Relaxed point defects in GaInAs2 (Pna21)

Each is one defect in a periodic cell, named by the atoms that it adds and removes. Nearby atoms may have rearranged, and its site needn't be the most stable one. Unless it was free, the lattice is the bulk crystal's, which may come from another functional.

One In vacancy (As32Ga16In15), relaxed in r2SCAN+rVV10:
63
Lattice="-7.14 -8.276 6.8065 7.14 -8.276 6.8065 7.14 8.276 6.8065" pbc="T T T"
As 0.841 0.942 2.523
As 0.681 -3.019 2.629
Ga 3.028 -3.025 3.379
Ga -0.461 -0.972 3.376
As 2.875 1.154 5.674
As 3.075 -3.186 5.846
As -0.489 -0.922 5.842
As -4.244 -7.144 6.021
As 2.883 -7.141 6.02
As -0.711 -5.265 6.045
In 4.115 -0.912 6.732
Ga 0.552 -7.236 6.792
Ga 4.143 -5.173 6.796
In 0.624 -3.109 6.789
Ga 4.066 3.004 6.752
Ga -3.031 -5.181 6.894
As 4.045 3.194 9.227
As 0.49 -7.342 9.251
As -3.268 -5.319 9.333
As 4.122 -5.094 9.259
As 7.635 0.937 9.25
As 0.668 -11.249 9.424
As 4.301 -9.376 9.435
As 0.65 -3.067 9.436
As 7.809 -3.004 9.44
As 4.219 -1.129 9.388
As -3.045 -9.188 9.532
Ga 3.021 -11.354 10.198
Ga -0.667 -9.3 10.175
In 2.945 -7.246 10.206
In -0.766 -5.212 10.175
In 6.614 -5.249 10.178
Ga 10.152 -3.182 10.18
Ga 3.008 -3.113 10.196
Ga -0.544 -1.058 10.196
Ga 6.538 -1.041 10.199
In 2.945 1.021 10.211
In 10.091 1.022 10.189
In 6.486 3.11 10.208
As -0.536 -9.213 12.642
As 10.207 -3.208 12.649
As 3.062 -11.484 12.664
As 3.072 -3.182 12.664
As -0.489 -0.924 12.668
As 6.595 -0.938 12.663
As -0.661 -13.565 12.847
As 2.882 -7.142 12.844
As -0.713 -5.272 12.823
As 6.476 -5.29 12.823
In 0.602 -11.374 13.609
In 4.203 -9.302 13.598
Ga 0.538 -7.234 13.589
Ga 7.824 -7.23 13.559
Ga 4.149 -5.175 13.598
In 0.61 -3.128 13.601
In 7.754 -3.116 13.586
In 11.335 -1.027 13.602
Ga 0.593 -15.517 13.697
In 4.171 -1.014 13.719
As 7.658 -7.348 16.033
As 4.096 -5.054 16.06
As 4.259 -9.444 16.236
In 6.551 -5.165 17.007
